Relaxed surfaces of Sm3Ni2B2N3 (I4/mmm)

Miller indices refer to the conventional cell with roughly a = 3.6 Å, c = 20.3 Å. A slab's termination, or an adsorbate's site, needn't be the most stable one. Unless it was free, the lattice is the bulk crystal's, which may come from another functional.

A (001) slab (4 B, 6 N, 4 Ni and 6 Sm atoms), relaxed in r2SCAN with the first 9 atoms held:
20
Lattice="3.5531 0 0 0 3.5531 0 0 0 33.3037" pbc="T T F"
Sm 0 0 12.889
N 1.777 1.777 13.004
N 0 0 15.436
Sm 1.777 1.777 15.436
N 1.777 1.777 17.868
Sm 0 0 17.983
B 1.777 1.777 19.321
Ni 1.777 0 20.505
Ni 0 1.777 20.505
N 0 0 7.713
Sm 1.777 1.777 7.908
B 0 0 9.165
Ni 1.777 0 10.358
Ni 0 1.777 10.358
B 1.777 1.777 11.555
B 0 0 21.699
Sm 1.777 1.777 23.011
N 0 0 23.163
N 1.777 1.777 25.422
Sm 0 0 25.513

A (112) slab (10 B, 15 N, 10 Ni and 15 Sm atoms), relaxed in r2SCAN:
50
Lattice="5.0248 0 0 0 10.4444 0 0 0 27.0836" pbc="T T F"
B 0 5.448 7.978
N 0 6.84 8.032
Sm 2.512 6.791 8.1
Sm 0 9.218 8.724
N 2.512 9.164 8.719
Ni 1.208 4.092 8.833
Ni 3.817 4.092 8.833
N 0 1.133 9.209
Sm 2.512 1.223 9.221
B 0 2.518 9.591
B 2.512 4.866 10.163
N 2.512 6.294 10.51
Sm 0 6.173 10.58
N 0 8.642 11.025
Ni 1.246 3.386 11.136
Ni 3.779 3.386 11.136
Sm 2.512 8.64 11.112
N 2.512 0.573 11.612
Sm 0 0.674 11.708
B 2.512 1.979 12.01
B 0 4.253 12.634
Sm 2.512 5.543 12.943
N 0 5.681 12.98
Ni 1.251 2.805 13.542
Ni 3.773 2.805 13.542
Sm 0 8.027 13.542
N 2.512 8.027 13.542
Sm 2.512 0.067 14.14
N 0 10.373 14.104
B 0 1.357 14.45
B 2.512 3.63 15.074
Sm 0 4.935 15.375
N 2.512 5.036 15.472
Ni 1.246 2.224 15.947
Ni 3.779 2.224 15.947
Sm 2.512 7.414 15.972
N 0 7.412 16.059
Sm 0 9.881 16.504
N 2.512 9.76 16.574
B 2.512 0.743 16.92
B 0 3.092 17.492
Sm 2.512 4.387 17.863
N 0 4.477 17.875
Ni 1.208 1.517 18.251
Ni 3.817 1.517 18.251
Sm 0 6.836 18.359
N 2.512 6.89 18.364
Sm 2.512 9.263 18.984
B 0 0.162 19.105
N 0 9.215 19.052

A (110) slab (20 B, 30 N, 20 Ni and 30 Sm atoms), relaxed in r2SCAN:
100
Lattice="5.0248 0 0 0 20.2755 0 0 0 28.0219" pbc="T T F"
Ni 1.256 5.069 7.954
Ni 3.769 5.069 7.954
Sm 2.512 2.468 8.939
B 0 3.811 8.937
B 2.512 6.326 8.937
Sm 0 7.669 8.939
N 2.512 12.641 8.904
N 0 17.772 8.904
N 0 2.389 8.985
N 2.512 7.749 8.985
Sm 0 12.667 9.026
Sm 2.512 17.747 9.026
N 0 10.194 9.052
Sm 2.512 10.169 9.063
Sm 0 20.245 9.063
N 2.512 20.219 9.052
B 2.512 13.98 9.275
B 0 16.433 9.275
Ni 1.256 5.069 10.294
Ni 3.769 5.069 10.294
Ni 1.256 15.207 10.269
Ni 3.769 15.207 10.269
N 2.512 2.445 11.415
N 0 7.693 11.415
N 2.512 10.14 11.422
N 0 20.273 11.422
Sm 2.512 0.006 11.504
Sm 0 2.574 11.501
B 2.512 3.904 11.475
B 0 6.234 11.475
Sm 2.512 7.563 11.501
Sm 0 10.132 11.504
N 0 12.54 11.454
B 0 14.002 11.489
B 2.512 16.411 11.489
N 2.512 17.873 11.454
Sm 2.512 12.677 11.577
Sm 0 17.736 11.577
Ni 1.256 5.069 12.767
Ni 3.769 5.069 12.767
Ni 1.256 15.207 12.769
Ni 3.769 15.207 12.769
Sm 0 0 14.011
N 2.512 0 14.011
N 0 2.416 13.991
Sm 2.512 2.555 14.002
B 0 3.882 14.009
B 2.512 6.255 14.009
Sm 0 7.583 14.002
N 2.512 7.722 13.991
N 0 10.138 14.011
Sm 2.512 10.138 14.011
N 2.512 12.553 14.031
Sm 0 12.693 14.02
B 2.512 14.02 14.013
B 0 16.393 14.013
Sm 2.512 17.72 14.02
N 0 17.86 14.031
Ni 1.256 5.069 15.252
Ni 3.769 5.069 15.252
Ni 1.256 15.207 15.255
Ni 3.769 15.207 15.255
Sm 0 2.539 16.445
Sm 2.512 7.598 16.445
B 2.512 3.865 16.533
B 0 6.273 16.533
Sm 0 10.143 16.518
Sm 2.512 12.712 16.521
B 0 14.042 16.547
B 2.512 16.371 16.547
Sm 0 17.701 16.521
Sm 2.512 20.27 16.518
N 0 0.002 16.6
N 2.512 2.402 16.568
N 0 7.735 16.568
N 2.512 10.136 16.6
N 0 12.583 16.607
N 2.512 17.831 16.607
Ni 1.256 15.207 17.728
Ni 3.769 15.207 17.728
Ni 1.256 5.069 17.753
Ni 3.769 5.069 17.753
B 0 3.842 18.747
B 2.512 6.296 18.747
Sm 0 0.031 18.959
N 2.512 0.056 18.97
Sm 2.512 2.529 18.996
Sm 0 7.609 18.996
N 0 10.081 18.97
Sm 2.512 10.107 18.959
N 2.512 12.526 19.037
N 0 17.887 19.037
N 0 2.503 19.118
N 2.512 7.635 19.118
Sm 0 12.606 19.083
B 2.512 13.949 19.085
B 0 16.464 19.085
Sm 2.512 17.807 19.083
Ni 1.256 15.207 20.068
Ni 3.769 15.207 20.068
